Relaxed surfaces of Bi6TeO12 (R-3)

Miller indices refer to the conventional cell with roughly a = 10.4 Å, c = 9.5 Å. A slab's termination, or an adsorbate's site, needn't be the most stable one. Unless it was free, the lattice is the bulk crystal's, which may come from another functional.

A (11-20) slab with CO added as an adsorbate (12 Bi, 1 C, 25 O and 2 Te atoms), relaxed in r2SCAN+rVV10 with the first 19 atoms held:
40
Lattice="6.7651 0 0 -2.4879 8.2773 0 0 0 24.1623" pbc="T T F"
Bi 3.068 5.303 6.161
O 1.934 3.088 6.483
Bi -0.087 3.594 6.828
O 3.92 7.154 6.815
O 1.235 5.701 7.042
O 6.119 1.552 7.322
Bi 3.251 1.719 7.479
O 4.195 4.266 7.575
O 1.763 0.216 7.964
Te 4.157 8.276 8.329
O 2.261 8.076 8.834
O -0.054 4.038 8.883
Bi 0.777 6.428 9.03
O 3.005 2.456 9.436
O 4.677 6.792 9.474
Bi 4.294 4.617 9.727
O 0.009 1.09 9.943
O 2.209 5.161 10.12
Bi 1.058 3.034 10.526
Bi 4.456 1.106 11.14
O 0.82 7.256 11.542
O 5.512 3.046 11.722
Bi -1.265 7.802 11.938
O 2.516 1.68 12.227
O -1.644 5.624 12.186
Bi 2.252 5.992 12.631
O 5.567 0.101 12.785
O 0.771 4.34 12.831
Te -1.124 4.141 13.332
O 3.757 3.927 13.697
O -1.169 8.147 14.091
Bi 2.266 2.421 14.191
O -0.605 2.59 14.347
O 1.793 6.705 14.623
Bi 5.607 0.549 14.839
O -0.891 5.262 14.846
O 3.582 1.043 15.183
Bi -0.039 7.116 15.506
C 3.127 4.712 16.61
O 3.65 5.619 17.029

A (11-20) slab with CO added as an adsorbate (12 Bi, 1 C, 25 O and 2 Te atoms), relaxed in r2SCAN+rVV10 with the first 19 atoms held:
40
Lattice="6.7651 0 0 -2.4879 8.2773 0 0 0 24.1623" pbc="T T F"
Bi 3.068 5.303 6.161
O 1.934 3.088 6.483
Bi -0.087 3.594 6.828
O 3.92 7.154 6.815
O 1.235 5.701 7.042
O 6.119 1.552 7.322
Bi 3.251 1.719 7.479
O 4.195 4.266 7.575
O 1.763 0.216 7.964
Te 4.157 8.276 8.329
O 2.261 8.076 8.834
O -0.054 4.038 8.883
Bi 0.777 6.428 9.03
O 3.005 2.456 9.436
O 4.677 6.792 9.474
Bi 4.294 4.617 9.727
O 0.009 1.09 9.943
O 2.209 5.161 10.12
Bi 1.058 3.034 10.526
Bi 4.471 1.154 11.132
O 5.497 3.007 11.602
O 0.72 7.189 11.587
Bi -1.367 7.725 11.9
O 2.573 1.84 12.203
O 4.939 5.651 12.214
Bi 2.115 6.004 12.656
O 3.042 8.229 12.806
O 0.602 4.361 12.857
Te -1.217 4.109 13.41
O 1.437 0.033 14.11
Bi 2.082 2.209 14.2
O -0.261 2.342 14.328
O 1.789 6.594 14.714
Bi 5.659 0.444 14.89
O -0.95 5.407 14.911
O 3.665 1.041 15.203
Bi 0.002 7.156 15.597
O 3.407 4.179 16.337
C 3.701 5.247 16.68
O 3.961 6.304 17.095

A (11-20) slab (18 Bi, 36 O and 3 Te atoms), relaxed in r2SCAN+rVV10 with the first 23 atoms held:
57
Lattice="6.7651 0 0 -2.4879 8.2773 0 0 0 29.3672" pbc="T T F"
O 2.296 5.209 11.378
Bi 1.1 3.041 11.727
Bi 4.421 1.097 12.435
O 0.737 7.207 12.784
O 5.37 3.005 13.116
Bi -1.316 7.785 13.196
O 2.547 1.583 13.43
O 4.981 5.63 13.565
Bi 2.145 5.997 13.922
O 5.47 0.073 14.038
O 0.628 4.383 14.234
Te -1.244 4.139 14.684
O 3.649 3.894 15.133
O -1.192 8.204 15.329
Bi 2.133 2.28 15.445
O -0.703 2.648 15.802
O 1.73 6.694 15.937
Bi 5.593 0.492 16.171
O -1.093 5.272 16.252
O 3.54 1.07 16.583
Bi -0.144 7.18 16.932
Bi 3.177 5.236 17.64
O 1.981 3.069 17.989
Bi 3.172 5.323 7.389
O 2.011 3.085 7.665
Bi 0.003 3.605 8.042
O 4.034 7.164 8.031
O 1.329 5.701 8.256
O 6.218 1.564 8.532
Bi 3.316 1.765 8.728
O 4.249 4.276 8.836
O 1.86 0.221 9.175
Te 6.737 0.017 9.547
O 2.36 8.081 10.028
O 0.05 4.045 10.099
Bi 0.867 6.456 10.238
O 2.974 2.533 10.668
O -1.993 6.803 10.695
Bi 4.34 4.653 10.986
O 0.13 1.122 11.152
O 4.148 7.155 18.215
Bi -0.062 3.624 18.381
O 6.271 1.474 18.673
O 1.303 5.745 18.699
Bi 3.411 1.821 19.129
O 1.917 0.197 19.339
O 4.228 4.232 19.268
Te -2.46 8.26 19.82
O 2.418 8.057 20.192
O 0.028 4.001 20.531
Bi 0.961 6.512 20.64
O -1.941 6.713 20.835
O 2.949 2.576 21.111
O 0.243 1.113 21.336
Bi 4.274 4.673 21.325
O 2.266 5.193 21.702
Bi 1.105 2.954 21.978
